Relaxed structures: GaAs0.125P0.875/AlAs on GaAs(001)

Each layer is strained to the substrate's lattice, and an alloy is one quasirandom cell.

A superlattice of the two layers (Al24As28Ga24P20), relaxed in r2SCAN:
96
Lattice="7.9917 0 0 0 7.9917 0 0 0 32.9171" pbc="T T T"
Ga 4.046 0 0.629
Ga 7.988 4.008 0.648
Ga 7.945 7.981 0.611
Ga 4 3.996 0.668
P 1.988 4.005 1.974
P 6.004 4.004 1.978
As 1.99 7.984 1.971
P 6.005 7.983 1.978
Ga 1.95 2.042 3.308
Ga 6.041 2.001 3.278
Ga 1.994 5.95 3.344
Ga 5.998 5.991 3.314
As 4.002 2.004 4.642
P 7.985 2.005 4.649
P 4.001 5.986 4.643
P 7.986 5.986 4.647
Ga 4.002 4.039 6
Ga 7.986 3.999 5.97
Ga 3.995 7.946 5.99
Ga 0.001 7.988 5.96
P 1.992 4.003 7.293
P 5.999 4.003 7.29
P 1.992 7.984 7.291
P 5.999 7.984 7.289
Ga 1.999 1.997 8.602
Ga 5.993 2.004 8.59
Ga 1.992 5.994 8.613
Ga 6 5.987 8.602
P 4.004 2.004 9.912
P 7.984 2.004 9.91
P 4.004 5.988 9.915
P 7.984 5.988 9.912
Ga 4.041 0.001 11.212
Ga 3.999 3.995 11.244
Ga 7.989 4.002 11.232
Ga 7.949 7.985 11.202
P 1.99 4.002 12.555
P 6.002 4.001 12.555
As 1.992 7.986 12.56
P 6.002 7.987 12.559
Ga 1.953 2.045 13.895
Ga 6.038 2.002 13.859
Ga 1.996 5.947 13.927
Ga 5.997 5.99 13.889
As 4.005 2.006 15.242
P 7.982 2.007 15.239
P 4.005 5.984 15.233
P 7.983 5.985 15.236
Al -0.001 7.988 16.543
Al 4.007 4.041 16.599
Al 7.98 4 16.56
Al 3.996 7.946 16.581
As 1.987 4.004 17.98
As 6.004 4.005 18.002
As 1.987 7.983 17.976
As 6.004 7.983 17.979
Al 1.997 1.997 19.387
Al 5.994 1.993 19.394
Al 1.987 5.994 19.404
Al 6.004 5.998 19.411
As 0.001 1.996 20.812
As 3.994 1.996 20.808
As 0.001 5.996 20.832
As 3.994 5.996 20.813
Al 0.001 0.004 22.237
Al 3.994 0.001 22.23
Al 0 3.992 22.234
Al 3.995 3.995 22.227
As 1.999 0.001 23.649
As 5.992 0.002 23.649
As 1.999 3.995 23.648
As 5.992 3.995 23.648
Al 1.998 1.997 25.064
Al 5.993 1.998 25.066
Al 1.998 5.995 25.063
Al 5.993 5.994 25.065
As 0.001 1.996 26.482
As 3.994 1.996 26.481
As 0.001 5.996 26.482
As 3.994 5.996 26.481
Al 0 0.001 27.902
Al 3.995 0.001 27.9
Al 0.005 3.996 27.895
Al 3.991 3.995 27.892
As 2 0.002 29.322
As 5.992 0.002 29.318
As 2 3.994 29.319
As 5.992 3.994 29.296
Al 1.999 1.999 30.743
Al 5.993 2.01 30.724
Al 2.003 5.994 30.735
Al 5.988 5.982 30.717
As 4.005 2.009 32.146
As 7.983 2.008 32.142
As 4.005 5.984 32.145
As 7.983 5.984 32.12
